Relaxed surfaces of OSr4Sb2 (I4/mmm)

Miller indices refer to the conventional cell with roughly a = 4.9 Å, c = 17.4 Å. A slab's termination, or an adsorbate's site, needn't be the most stable one. Unless it was free, the lattice is the bulk crystal's, which may come from another functional.

A (001) slab (2 O, 4 Sb and 8 Sr atoms), relaxed in r2SCAN+rVV10:
14
Lattice="4.9573 0 0 0 4.9573 0 0 0 29.7948" pbc="T T F"
Sr 0 0 7.77
Sb 2.479 2.479 8.151
O 0 0 10.364
Sr 2.479 0 10.514
Sr 0 2.479 10.514
Sb 2.479 2.479 12.948
Sr 0 0 13.525
Sr 2.479 2.479 16.27
Sb 0 0 16.847
Sr 2.479 0 19.281
Sr 0 2.479 19.281
O 2.479 2.479 19.431
Sb 0 0 21.643
Sr 2.479 2.479 22.025
